Relaxed structures from a DFT study of one CH4 molecule in porous organosilicate glass (SiCOH) with two methyl groups to three Si (modelled as Si27C18O45H54)

They can include metastable forms, forms that only their symmetry keeps from distorting, and reference structures, such as a clean host or a free molecule. Many lattices were held, and may come from another functional. Learned potentials proposed many of the starting structures, and made any amorphous part.

A cell of the film with one added CH4 (19 C, 58 H, 45 O and 27 Si atoms), relaxed in r2SCAN+rVV10:
149
Lattice="12.5733 0.129 0.0919 0.1428 13.7754 0.4231 0.101 0.4051 12.913" pbc="T T T"
C 9.548 1.59 0.332
O 2.717 4.635 0.253
Si 7.793 1.067 0.363
O 0.206 2.292 0.536
H 9.915 5.524 0.578
Si 1.954 5.969 0.741
O 0.474 8.831 0.763
O 6.876 2.271 0.976
O 0.38 5.615 0.986
H 9.929 1.773 1.341
H 10.491 3.996 1.266
Si 11.516 8.722 1.349
O 2.84 10.618 1.339
Si 5.315 2.491 1.36
O 6.159 11.431 1.37
C 10.256 5.038 1.498
O 2.229 1.116 1.688
O 7.747 13.535 1.722
Si 10.084 11.343 1.775
Si 0.751 1.712 1.936
O 4.809 1.118 2.094
H 5.49 4.848 2.053
H 3.761 6.92 2.12
O 10.955 10.022 2.103
H 9.431 5.052 2.217
Si 11.738 5.896 2.152
C 2.707 6.664 2.271
O 8.59 11.13 2.337
Si 7.279 12.115 2.339
O 11.443 7.485 2.377
C 5.115 3.921 2.498
H 2.173 7.58 2.546
O 10.784 12.607 2.47
Si 3.418 0.467 2.576
O 12.376 0.678 2.6
H 4.054 4.065 2.728
O 3.636 12.652 2.796
Si 2.993 11.16 2.854
O 0.824 2.905 3.027
H 8.043 2.828 3.122
H 2.64 5.968 3.113
H 5.648 3.751 3.437
H 5.024 9.876 3.361
O 1.504 11.24 3.514
O 12.203 5.319 3.608
Si 11.397 13.492 3.657
C 4.052 10.022 3.839
O 10.07 0.593 3.896
H 3.57 9.044 3.939
O 3.151 0.806 4.135
O 10.948 3.077 4.108
Si 12.392 3.802 4.13
C 6.75 12.308 4.087
C 8.141 2.646 4.196
H 5.82 12.868 4.19
H 7.373 1.919 4.48
Si 9.813 2.027 4.618
H 6.636 11.339 4.581
H 7.544 12.856 4.608
H 7.934 3.584 4.723
H 4.221 10.418 4.846
O 12.061 12.568 4.803
Si 0.879 11.631 4.969
Si 2.558 0.239 5.543
O 0.442 3.686 5.525
H 12.438 9.595 5.569
O 1.951 12.596 5.726
C 0.543 10.148 5.997
O 1.458 1.301 6.081
O 9.972 1.832 6.217
H 1.467 9.606 6.222
H 4.909 13.223 6.637
Si 0.871 2.665 6.729
H 12.653 10.559 7.04
H 4.376 0.953 7.05
H 10.25 4.826 7.095
H 9.062 12.995 7.146
C 4.103 13.775 7.132
H 3.042 3.669 7.266
Si 10.483 2.443 7.636
O 12.113 2.416 7.671
H 10.715 12.651 7.651
C 2.11 3.483 7.812
H 8.768 4.185 7.827
C 9.861 4.159 7.872
C 9.673 12.659 7.989
H 3.8 13.203 8.011
H 1.74 4.448 8.172
H 7.823 6.823 8.242
H 9.386 11.633 8.237
H 6.314 5.871 8.253
H 2.345 2.869 8.689
O 9.93 1.462 8.797
H 10.165 4.563 8.842
C 7.008 6.45 8.864
H 0.43 13.549 9.095
H 10.504 8.034 9.201
H 1.619 12.235 9.24
H 6.474 7.289 9.312
Si 9.444 13.754 9.45
H 2.131 13.93 9.36
C 1.336 13.223 9.618
H 5.015 1.491 9.697
H 7.416 5.814 9.651
O 7.863 13.892 9.804
H 12.516 3.73 9.92
H 4.599 4.086 9.959
H 3.441 5.416 10.142
H 4.72 13.547 10.087
C 5.044 0.556 10.266
C 10.253 7.868 10.254
H 9.17 7.98 10.365
H 10.516 6.837 10.507
C 4.181 4.807 10.669
O 10.219 13.167 10.753
H 11.145 3.212 10.905
C 12.146 3.651 10.945
O 10.727 10.584 10.947
H 4.993 5.468 10.988
O 0.189 8.753 11.121
Si 6.915 13.879 11.128
H 4.439 0.691 11.168
Si 11.134 9.054 11.334
H 12.072 4.659 11.37
Si 1.075 13.212 11.44
O 0.578 0.926 11.528
H 6.882 9.328 11.5
O 2.25 2.956 11.631
Si 10.865 12.031 11.674
O 7.374 1.166 11.772
O 6.991 12.384 11.776
Si 0.706 2.501 11.876
O 2.373 10.052 11.894
O 12.429 12.339 11.942
Si 3.434 3.958 12.118
O 2.398 12.677 12.226
Si 1.331 8.883 12.27
O 4.644 11.326 12.257
O 2.125 7.481 12.444
C 6.934 9.656 12.544
H 9.759 2.919 12.671
Si 3.091 11.287 12.67
Si 6.202 11.332 12.726
H 10.28 1.228 12.784
O 4.566 3.103 12.905
O 10.746 8.81 12.915
H 7.983 9.647 12.856
O 10.099 11.997 13.094
H 6.392 8.925 13.153

A cell of the film with one added CH4 (19 C, 58 H, 45 O and 27 Si atoms), relaxed in r2SCAN+rVV10:
149
Lattice="13.3844 -0.1208 0.0651 -0.1024 13.5384 -0.6705 0.1121 -0.6492 11.4552" pbc="T T T"
H 0.455 6.903 0.22
C 0.868 7.915 0.152
C 7.525 11.964 0.205
O 10.356 12.166 0.191
O 6.086 4.778 0.338
H 11.371 5.3 0.293
H 2.71 0.24 0.383
H 0.087 8.631 0.426
H 7.537 10.882 0.374
Si 8.503 2.022 0.531
Si 11.815 11.533 0.514
H 1.842 12.387 0.475
C 2.604 13.158 0.615
H 6.609 12.365 0.65
H 3.579 12.666 0.678
O 12.231 1.345 0.792
O 5.078 1.594 0.894
H 1.675 7.984 0.883
Si 9.021 12.743 0.937
O 9.101 0.827 1.434
O 11.698 10.191 1.396
O 12.686 12.628 1.354
O 7.879 3.174 1.479
H 1.749 10.444 1.518
Si 6.694 4.273 1.762
Si 12.741 0.717 2.187
H 8.175 6.173 2.159
H 2.819 9.22 2.207
H 10.984 7.382 2.386
C 2.283 10.148 2.425
O 0.84 1.378 2.48
Si 4.975 1.993 2.468
O 9.114 12.391 2.515
O 5.508 3.53 2.614
H 9.54 8.392 2.551
H 3.03 10.921 2.635
Si 2.302 0.694 2.721
C 7.366 5.688 2.714
H 12.973 5.81 2.743
O 3.409 1.882 2.897
H 13.262 4.056 2.875
H 6.589 6.433 2.907
H 11.598 4.689 2.957
C 10.527 8.181 2.979
Si 11.56 9.7 2.95
H 7.051 0.869 3.182
C 12.64 4.884 3.219
O 11.71 1.145 3.352
H 5.637 -0.158 3.498
C 6.007 0.874 3.511
O 13.043 9.392 3.524
H 7.768 5.356 3.675
O 10.873 10.894 3.816
Si 1.163 9.95 3.878
H 2.148 5.431 3.981
H 10.379 7.806 3.995
Si 9.718 12.031 3.981
O 2.23 -0.126 4.134
H 4.717 8.336 4.131
H 12.733 4.985 4.302
H 5.994 1.22 4.549
H 3.568 4.538 4.544
H 4.643 10.028 4.643
Si 1.11 12.94 4.638
H 1.948 3.843 4.713
H 7.899 10.544 4.699
O 1.106 11.335 4.73
C 2.524 4.772 4.772
Si 11.797 0.744 4.938
O 1.746 8.802 4.873
C 4.602 8.994 4.998
O 13.109 -0.199 5.079
C 8.373 11.452 5.088
H 7.599 12.22 5.182
O 10.496 -0.169 5.293
H 12.26 7.575 5.5
H 3.416 2.449 5.747
H 12.744 2.859 5.671
H 5.459 8.831 5.659
Si 3.022 8.614 5.87
C 11.923 2.219 6.013
H 11.01 2.822 6.023
H 4.207 11.987 6.003
H 4.427 1.057 6.122
H 8.759 11.235 6.089
Si 2.33 5.617 6.389
O 3.044 7.079 6.368
C 12.325 7.91 6.539
H 5.612 12.957 6.494
C 3.823 1.853 6.567
H 12.934 8.817 6.554
O 1.694 -0.022 6.727
O 0.744 5.799 6.712
C 4.93 12.161 6.807
H 11.317 8.16 6.885
H 5.517 11.246 6.932
H 12.153 1.926 7.042
H 4.473 2.495 7.168
O 2.844 9.577 7.158
H 11.757 12.004 7.184
H 9.73 0.782 7.416
Si 2.5 1.089 7.589
O 3.059 4.797 7.601
Si 13.05 6.59 7.592
H 11.238 10.405 7.745
O 1.42 2.181 8.133
O 11.834 5.62 8.102
C 11.53 11.407 8.074
H 8.34 1.546 8.213
H 7.455 3.931 8.23
C 9.255 0.97 8.384
O 0.831 10.731 8.374
Si 4.092 12.614 8.387
Si 2.327 10.15 8.572
H 10.675 11.863 8.584
H 8.957 0.007 8.81
O 0.422 7.351 8.823
O 3.14 0.301 8.863
O 10.731 3.345 8.951
O 3.336 11.327 9.032
Si 3.276 4.976 9.199
Si 12.983 11.326 9.196
C 7.51 4.242 9.278
Si 11.791 4.53 9.307
H 7.643 5.329 9.29
O 13.29 3.903 9.379
Si 10.379 1.864 9.526
Si 1.123 2.992 9.505
O 4.814 4.772 9.611
O 2.805 6.448 9.634
O 0.08 12.93 9.613
O 11.786 1.06 9.697
H 8.402 3.8 9.722
O 2.294 9.003 9.713
Si 1.622 7.529 9.909
O 5.54 2.252 10.048
O 2.422 3.828 9.968
O 5.314 -0.415 10.118
Si 5.982 3.826 10.206
O 12.641 10.5 10.572
H 7.579 11.491 10.582
O 0.749 1.93 10.664
Si 12.956 0.705 10.752
Si 5.849 0.89 10.881
C 11.278 5.31 10.897
H 10.198 5.496 10.878
O 7.456 0.746 11.035
O 9.733 2.026 11.021
H 11.78 6.266 11.066

A cell of the film with one added CH4 (19 C, 58 H, 45 O and 27 Si atoms), relaxed in r2SCAN+rVV10:
149
Lattice="13.3844 -0.1208 0.0651 -0.1024 13.5384 -0.6705 0.1121 -0.6492 11.4552" pbc="T T T"
H 0.429 6.908 0.238
C 0.849 7.919 0.186
C 7.526 11.969 0.165
O 10.348 12.158 0.212
H 11.261 5.289 0.296
H 2.684 0.263 0.379
O 6.063 4.767 0.365
H 7.51 10.893 0.366
Si 8.494 2.028 0.519
H 0.07 8.636 0.463
Si 11.814 11.54 0.528
H 1.824 12.408 0.474
H 6.597 12.4 0.552
C 2.585 13.18 0.611
H 3.561 12.689 0.666
O 12.214 1.37 0.808
O 5.056 1.628 0.878
H 1.653 7.974 0.921
Si 9.006 12.747 0.931
O 9.093 0.829 1.417
O 11.717 10.2 1.416
O 12.68 12.647 1.352
O 7.883 3.179 1.476
H 1.726 10.465 1.533
Si 6.693 4.267 1.781
H 8.154 6.184 2.142
Si 12.728 0.734 2.199
H 2.8 9.23 2.194
C 2.279 10.162 2.426
O 0.825 1.395 2.491
Si 4.963 1.987 2.462
H 11.15 7.341 2.455
H 9.654 8.285 2.464
O 9.07 12.408 2.515
O 5.527 3.509 2.648
H 3.037 10.928 2.621
Si 2.289 0.715 2.721
C 7.363 5.692 2.716
O 3.395 1.904 2.89
H 6.578 6.429 2.915
C 10.61 8.138 2.977
Si 11.567 9.707 2.968
H 7.016 0.822 3.188
H 5.59 -0.227 3.347
O 11.699 1.149 3.371
C 5.957 0.8 3.463
O 13.046 9.478 3.584
H 7.787 5.374 3.673
O 10.791 10.861 3.81
Si 1.188 9.977 3.906
H 2.041 5.365 4.024
H 10.397 7.797 3.994
Si 9.67 12.028 3.977
O 2.231 -0.105 4.135
H 8.849 2.841 4.115
H 4.775 8.348 4.205
H 5.892 1.057 4.525
H 3.504 4.518 4.539
Si 1.114 12.95 4.636
H 4.624 10.053 4.657
H 7.808 10.597 4.702
H 1.911 3.794 4.808
C 2.468 4.736 4.814
O 1.204 11.35 4.781
Si 11.803 0.695 4.944
O 1.759 8.804 4.878
O 13.088 -0.296 5.024
H 7.319 3.139 4.982
C 4.611 9.03 5.045
C 8.368 2.856 5.095
C 8.31 11.49 5.088
H 7.561 12.282 5.182
O 10.484 -0.192 5.295
H 8.432 1.859 5.537
H 12.242 7.588 5.533
H 12.808 2.773 5.718
H 8.872 3.575 5.745
H 5.455 8.921 5.735
H 3.441 2.476 5.774
Si 3.025 8.613 5.887
H 4.191 11.99 5.997
C 11.995 2.126 6.068
H 11.091 2.735 6.139
H 8.69 11.264 6.09
H 4.429 1.072 6.168
O 3.066 7.066 6.344
Si 2.326 5.62 6.415
H 5.581 12.983 6.484
C 3.824 1.873 6.6
C 12.325 7.932 6.568
H 12.948 8.832 6.565
O 1.627 0.069 6.71
O 0.75 5.829 6.761
C 4.91 12.179 6.801
H 11.325 8.2 6.923
H 5.512 11.274 6.931
H 12.264 1.789 7.074
H 4.469 2.507 7.217
O 2.814 9.54 7.196
H 11.727 12.067 7.229
H 9.761 0.74 7.43
Si 2.475 1.125 7.6
O 3.06 4.815 7.635
Si 13.044 6.615 7.627
H 11.25 10.437 7.732
O 11.828 5.64 8.123
C 11.517 11.432 8.098
H 8.367 1.55 8.175
O 1.424 2.233 8.164
H 7.459 3.924 8.265
C 9.269 0.963 8.381
O 0.824 10.758 8.386
Si 4.069 12.626 8.381
Si 2.311 10.156 8.596
H 10.654 11.849 8.625
H 8.948 0.018 8.83
O 3.095 0.292 8.856
O 10.723 3.356 8.941
O 0.401 7.382 8.864
O 3.337 11.329 9.032
Si 3.267 5.009 9.232
Si 12.975 11.346 9.213
C 7.502 4.263 9.305
Si 11.772 4.545 9.323
H 7.627 5.351 9.29
O 13.271 3.924 9.427
Si 10.381 1.875 9.521
Si 1.116 3.025 9.543
O 4.804 4.806 9.648
O 0.07 12.946 9.641
O 11.795 1.086 9.706
O 2.794 6.485 9.654
H 8.394 3.837 9.766
O 2.264 9.034 9.761
Si 1.603 7.554 9.947
O 5.526 2.276 10.035
O 2.406 3.872 10.01
O 5.29 -0.388 10.105
Si 5.97 3.847 10.225
H 7.636 11.464 10.536
O 12.636 10.507 10.582
O 0.751 1.945 10.69
Si 12.952 0.726 10.772
H 10.152 5.54 10.844
Si 5.831 0.915 10.868
C 11.224 5.319 10.904
O 7.438 0.763 11.028
O 9.723 2.034 11.01
H 11.748 6.256 11.107

A cell of the film with one added CH4 (19 C, 58 H, 45 O and 27 Si atoms), relaxed in r2SCAN+rVV10:
149
Lattice="13.3844 -0.1208 0.0651 -0.1024 13.5384 -0.6705 0.1121 -0.6492 11.4552" pbc="T T T"
C 0.81 8.003 0.209
C 7.534 11.926 0.151
O 10.367 12.126 0.165
H 11.339 5.272 0.327
H 0.439 6.979 0.32
H 7.539 10.843 0.315
H 2.725 0.279 0.37
O 6.164 4.764 0.353
H -0.009 8.699 0.412
H 1.834 12.429 0.443
Si 8.512 1.999 0.514
Si 11.835 11.519 0.495
H 6.615 12.33 0.589
C 2.604 13.19 0.597
H 3.572 12.686 0.665
O 12.221 1.336 0.766
O 5.074 1.611 0.882
Si 9.025 12.701 0.897
H 1.585 8.15 0.962
H 4.091 7.051 1.25
O 12.691 12.628 1.33
O 9.107 0.782 1.386
H 2.967 5.676 1.378
O 11.732 10.182 1.387
O 7.912 3.129 1.503
H 1.799 10.563 1.557
Si 6.747 4.247 1.781
C 3.549 6.406 1.945
Si 12.735 0.717 2.163
H 8.275 6.1 2.191
H 2.858 9.301 2.193
C 2.335 10.226 2.448
O 0.829 1.391 2.457
Si 4.974 1.997 2.459
H 11.175 7.332 2.461
H 9.682 8.281 2.468
O 9.102 12.355 2.478
O 5.542 3.52 2.622
H 4.25 5.873 2.587
H 2.876 7.002 2.566
Si 2.296 0.724 2.704
C 7.444 5.645 2.739
H 3.092 10.982 2.683
O 3.402 1.915 2.878
H 6.69 6.416 2.92
Si 11.605 9.7 2.945
C 10.64 8.136 2.978
H 7.022 0.823 3.167
O 11.698 1.138 3.326
H 5.585 -0.179 3.468
C 5.977 0.844 3.493
O 13.092 9.462 3.537
H 7.827 5.304 3.706
O 10.856 10.866 3.794
Si 1.213 10.002 3.898
Si 9.703 12.004 3.947
H 10.432 7.807 4
O 2.228 -0.089 4.122
H 1.947 5.218 4.081
H 4.772 8.328 4.166
H 5.967 1.181 4.535
H 3.436 4.407 4.573
Si 1.112 12.979 4.63
H 4.669 10.025 4.666
H 7.882 10.522 4.675
O 1.168 11.377 4.77
Si 11.781 0.722 4.909
C 2.412 4.635 4.883
O 1.782 8.835 4.875
O 13.095 -0.224 5.039
H 1.859 3.693 4.958
C 4.637 8.993 5.027
C 8.354 11.434 5.055
H 7.579 12.203 5.137
O 10.48 -0.192 5.255
H 12.276 7.556 5.534
H 12.675 2.87 5.633
H 3.494 2.425 5.736
H 5.485 8.845 5.703
Si 3.048 8.592 5.872
C 11.898 2.189 5.998
H 4.205 11.995 5.985
H 10.961 2.751 6.055
H 8.736 11.23 6.06
H 4.491 1.056 6.213
O 3.06 7.036 6.295
Si 2.325 5.594 6.444
H 5.615 12.956 6.481
C 3.864 1.865 6.596
C 12.342 7.918 6.564
H 12.964 8.818 6.556
O 1.652 0.077 6.705
O 0.756 5.817 6.811
C 4.923 12.168 6.794
H 11.336 8.191 6.897
H 5.503 11.249 6.927
H 12.182 1.894 7.014
H 4.483 2.533 7.203
O 2.863 9.501 7.201
H 11.762 11.984 7.166
H 9.737 0.786 7.396
Si 2.502 1.133 7.59
O 3.088 4.839 7.679
Si 13.048 6.618 7.654
H 11.237 10.391 7.74
O 1.455 2.25 8.144
C 11.537 11.393 8.061
H 8.348 1.554 8.192
H 7.361 3.977 8.186
O 11.828 5.652 8.158
O 0.847 10.729 8.348
C 9.262 0.975 8.363
Si 4.081 12.626 8.371
Si 2.337 10.141 8.582
H 10.688 11.857 8.574
H 8.961 0.013 8.788
O 3.113 0.299 8.85
O 10.728 3.354 8.95
O 0.4 7.401 8.884
O 3.345 11.329 9.015
C 7.474 4.266 9.235
Si 12.995 11.316 9.175
Si 11.779 4.538 9.341
Si 3.267 5.017 9.281
H 7.631 5.35 9.262
O 13.278 3.913 9.421
Si 10.385 1.866 9.51
Si 1.126 3.017 9.533
H 8.379 3.797 9.624
O 0.081 12.924 9.59
O 11.796 1.067 9.671
O 4.799 4.823 9.722
O 2.772 6.483 9.714
O 2.285 9.039 9.765
O 5.527 2.282 10.049
O 2.406 3.862 10.032
Si 1.595 7.575 9.976
O 5.3 -0.387 10.098
Si 5.987 3.85 10.227
H 7.599 11.459 10.528
O 12.667 10.488 10.554
Si 12.958 0.698 10.73
O 0.758 1.917 10.657
Si 5.84 0.912 10.868
C 11.251 5.293 10.938
H 10.171 5.477 10.913
O 7.447 0.761 11.016
O 9.736 2.013 11.004
H 11.751 6.247 11.121

A cell of the film with one added CH4 (19 C, 58 H, 45 O and 27 Si atoms), relaxed in r2SCAN+rVV10:
149
Lattice="13.3844 -0.1208 0.0651 -0.1024 13.5384 -0.6705 0.1121 -0.6492 11.4552" pbc="T T T"
C 0.876 7.907 0.149
H 0.466 6.893 0.208
C 7.536 11.948 0.184
O 10.368 12.135 0.185
O 6.118 4.776 0.338
H 11.253 5.358 0.259
H 2.742 0.243 0.37
H 0.092 8.62 0.423
H 7.538 10.867 0.358
Si 8.522 2.003 0.509
Si 11.836 11.523 0.503
H 1.867 12.393 0.461
H 6.62 12.358 0.623
C 2.629 13.163 0.604
H 3.603 12.668 0.672
O 12.244 1.337 0.769
O 5.096 1.614 0.875
H 1.68 7.973 0.885
Si 9.032 12.723 0.92
O 12.698 12.627 1.339
O 9.121 0.804 1.405
O 11.739 10.179 1.385
O 7.898 3.147 1.466
H 1.764 10.456 1.512
H 0.111 4.239 1.591
Si 6.73 4.262 1.757
H 8.257 6.123 2.139
Si 12.755 0.716 2.167
H 2.833 9.225 2.188
H 11.82 4.083 2.27
H 11.056 7.367 2.39
C 2.307 10.157 2.412
O 0.855 1.376 2.455
Si 4.99 2.001 2.452
C 12.832 4.447 2.459
H 12.832 5.538 2.517
H 9.599 8.36 2.526
O 9.113 12.38 2.502
O 5.538 3.532 2.612
H 3.061 10.925 2.614
Si 2.32 0.704 2.704
C 7.44 5.662 2.702
O 3.421 1.899 2.873
H 6.686 6.429 2.902
Si 11.595 9.698 2.941
C 10.581 8.165 2.97
H 7.054 0.859 3.169
O 11.723 1.148 3.331
H 13.188 4.035 3.404
H 5.632 -0.164 3.466
C 6.008 0.865 3.49
O 13.075 9.413 3.531
H 7.843 5.321 3.66
O 10.884 10.887 3.792
Si 1.199 9.965 3.876
H 2.143 5.404 3.982
H 10.423 7.798 3.989
Si 9.729 12.022 3.963
O 2.25 -0.106 4.122
H 4.775 8.347 4.152
H 5.989 1.203 4.532
H 3.595 4.551 4.522
H 4.663 10.048 4.629
Si 1.128 12.956 4.622
H 1.998 3.82 4.735
H 7.916 10.534 4.694
O 1.154 11.351 4.729
C 2.551 4.763 4.772
Si 11.81 0.735 4.915
O 1.783 8.817 4.869
O 13.119 -0.214 5.043
C 4.638 9.02 5.005
C 8.393 11.44 5.081
H 7.62 12.208 5.187
O 10.508 -0.175 5.269
H 12.299 7.579 5.486
H 3.444 2.459 5.737
H 12.745 2.859 5.667
H 5.492 8.887 5.677
Si 3.058 8.621 5.866
C 11.935 2.201 6.004
H 11.014 2.791 6.03
H 4.201 11.996 5.989
H 4.44 1.062 6.131
H 8.791 11.22 6.077
O 3.091 7.079 6.342
Si 2.372 5.622 6.384
C 12.362 7.913 6.525
H 12.972 8.82 6.542
H 5.607 12.965 6.479
C 3.837 1.865 6.564
O 1.682 0.021 6.708
O 0.789 5.806 6.714
C 4.922 12.172 6.794
H 11.354 8.162 6.869
H 5.508 11.256 6.923
H 12.177 1.897 7.027
H 4.486 2.507 7.167
O 2.867 9.563 7.169
H 11.749 12.002 7.178
H 9.748 0.79 7.397
Si 2.501 1.115 7.579
O 3.102 4.809 7.601
Si 13.082 6.593 7.58
H 11.239 10.402 7.746
O 1.431 2.216 8.125
O 11.866 5.614 8.071
C 11.531 11.405 8.071
H 8.36 1.549 8.205
H 7.482 3.947 8.229
C 9.278 0.974 8.367
O 0.839 10.728 8.351
Si 4.086 12.628 8.374
Si 2.335 10.152 8.569
H 10.681 11.86 8.589
H 8.984 0.009 8.791
O 0.437 7.355 8.821
O 3.132 0.314 8.85
O 10.746 3.353 8.941
O 3.334 11.341 9.023
Si 3.299 4.991 9.201
Si 12.995 11.326 9.179
C 7.533 4.262 9.276
Si 11.799 4.547 9.295
H 7.661 5.35 9.285
O 13.294 3.917 9.412
Si 10.401 1.869 9.51
Si 1.135 3.01 9.508
O 4.832 4.786 9.627
O 2.825 6.466 9.627
O 0.097 12.931 9.588
O 11.813 1.073 9.675
H 8.427 3.825 9.723
O 2.295 9.017 9.721
Si 1.634 7.536 9.91
O 5.569 2.264 10.032
O 2.433 3.849 9.968
O 5.312 -0.4 10.101
Si 6.008 3.838 10.204
O 12.663 10.501 10.558
H 7.597 11.471 10.56
Si 12.977 0.706 10.732
O 0.775 1.928 10.654
C 11.245 5.368 10.848
H 10.18 5.611 10.76
Si 5.865 0.898 10.863
O 7.471 0.734 11.013
O 9.752 2.016 11.004
H 11.786 6.299 11.038

A cell of the film with one added CH4 (19 C, 58 H, 45 O and 27 Si atoms), relaxed in r2SCAN+rVV10:
149
Lattice="13.3844 -0.1208 0.0651 -0.1024 13.5384 -0.6705 0.1121 -0.6492 11.4552" pbc="T T T"
C 7.51 11.868 0.093
O 10.337 12.075 0.141
C 0.772 7.947 0.204
H 2.664 0.23 0.328
O 6.12 4.715 0.339
H 11.21 5.159 0.3
H 0.416 6.916 0.311
H 7.516 10.786 0.254
H -0.057 8.63 0.411
H 1.786 12.377 0.411
Si 8.472 1.945 0.48
Si 11.802 11.467 0.479
H 6.581 12.268 0.512
H 3.525 12.643 0.617
C 2.553 13.142 0.557
O 12.178 1.285 0.735
O 5.036 1.554 0.851
Si 8.988 12.647 0.862
H 1.546 8.101 0.955
H 4.021 7.008 1.259
O 12.656 12.582 1.308
O 9.068 0.728 1.351
H 2.934 5.602 1.375
O 11.693 10.135 1.377
O 7.874 3.074 1.47
H 1.762 10.501 1.542
Si 6.71 4.19 1.762
C 3.493 6.344 1.948
Si 12.695 0.671 2.134
H 8.257 6.023 2.189
H 2.826 9.252 2.195
O 0.787 1.35 2.425
Si 4.935 1.936 2.428
H 9.672 8.191 2.444
C 2.298 10.178 2.438
O 9.053 12.302 2.444
H 11.185 7.275 2.457
O 5.508 3.456 2.601
H 4.208 5.827 2.589
H 2.803 6.919 2.569
Si 2.253 0.676 2.666
C 7.413 5.58 2.727
H 3.051 10.94 2.664
H 5.434 13.288 2.747
O 3.362 1.863 2.842
H 6.668 6.363 2.898
Si 11.564 9.651 2.934
C 10.628 8.07 2.964
H 6.977 0.752 3.14
O 11.657 1.09 3.297
C 5.929 0.772 3.458
O 13.051 9.44 3.535
H 7.778 5.234 3.698
O 10.788 10.805 3.777
Si 1.177 9.964 3.89
Si 9.647 11.956 3.918
H 10.417 7.742 3.985
O 2.184 -0.141 4.08
H 1.828 5.105 4.094
H 4.714 8.288 4.136
H 5.911 1.096 4.504
H 3.35 4.335 4.55
H 7.8 10.507 4.646
Si 1.075 12.938 4.598
H 4.638 9.975 4.667
O 1.149 11.339 4.764
Si 11.742 0.665 4.877
C 2.334 4.55 4.891
O 1.736 8.792 4.867
O 13.051 -0.289 5.002
H 1.804 3.6 5.008
C 4.594 8.937 5.01
C 8.29 11.408 5.027
H 7.531 12.192 5.116
O 10.436 -0.244 5.22
H 12.251 7.508 5.522
H 12.653 2.801 5.608
H 3.501 2.377 5.717
H 5.445 8.766 5.676
Si 3.006 8.535 5.855
C 11.868 2.128 5.971
H 10.937 2.7 6.022
H 8.671 11.193 6.031
H 4.144 11.947 5.953
H 4.49 1.016 6.233
O 3.019 6.97 6.252
Si 2.276 5.538 6.436
H 5.569 12.887 6.445
C 3.852 1.828 6.592
C 12.3 7.872 6.552
H 12.914 8.777 6.551
O 1.613 0.07 6.656
O 0.713 5.775 6.816
C 4.866 12.11 6.76
H 11.287 8.136 6.87
H 5.432 11.183 6.893
H 12.144 1.831 6.987
H 4.457 2.503 7.204
O 2.821 9.424 7.198
H 11.687 11.899 7.161
H 9.696 0.738 7.362
Si 2.47 1.101 7.563
O 3.047 4.795 7.671
Si 13.003 6.579 7.652
H 11.179 10.31 7.756
O 1.428 2.222 8.12
C 11.478 11.316 8.064
H 8.309 1.513 8.156
H 7.326 3.92 8.176
O 11.782 5.616 8.159
C 9.22 0.93 8.328
O 0.804 10.673 8.326
Si 4.032 12.576 8.338
Si 2.293 10.086 8.568
H 10.635 11.78 8.585
H 8.914 -0.032 8.752
O 3.059 0.245 8.818
O 10.69 3.304 8.92
O 0.355 7.368 8.879
O 3.301 11.279 8.989
C 7.433 4.223 9.222
H 7.58 5.309 9.236
Si 12.952 11.254 9.16
Si 11.735 4.488 9.328
Si 3.224 4.976 9.273
O 13.236 3.866 9.405
Si 10.344 1.816 9.477
Si 1.087 2.974 9.514
O 11.753 1.014 9.639
H 8.34 3.766 9.621
O 0.032 12.868 9.562
O 4.756 4.781 9.713
O 2.729 6.444 9.699
O 2.239 9 9.767
O 5.486 2.238 10.026
O 2.361 3.823 10.026
Si 1.552 7.534 9.97
O 5.256 -0.431 10.057
Si 5.945 3.805 10.212
O 12.641 10.43 10.544
H 7.598 11.404 10.47
O 0.717 1.86 10.624
Si 12.915 0.645 10.699
Si 5.8 0.862 10.835
C 11.194 5.219 10.93
H 10.128 5.467 10.872
O 7.407 0.707 10.981
O 9.695 1.961 10.971
H 11.738 6.137 11.166
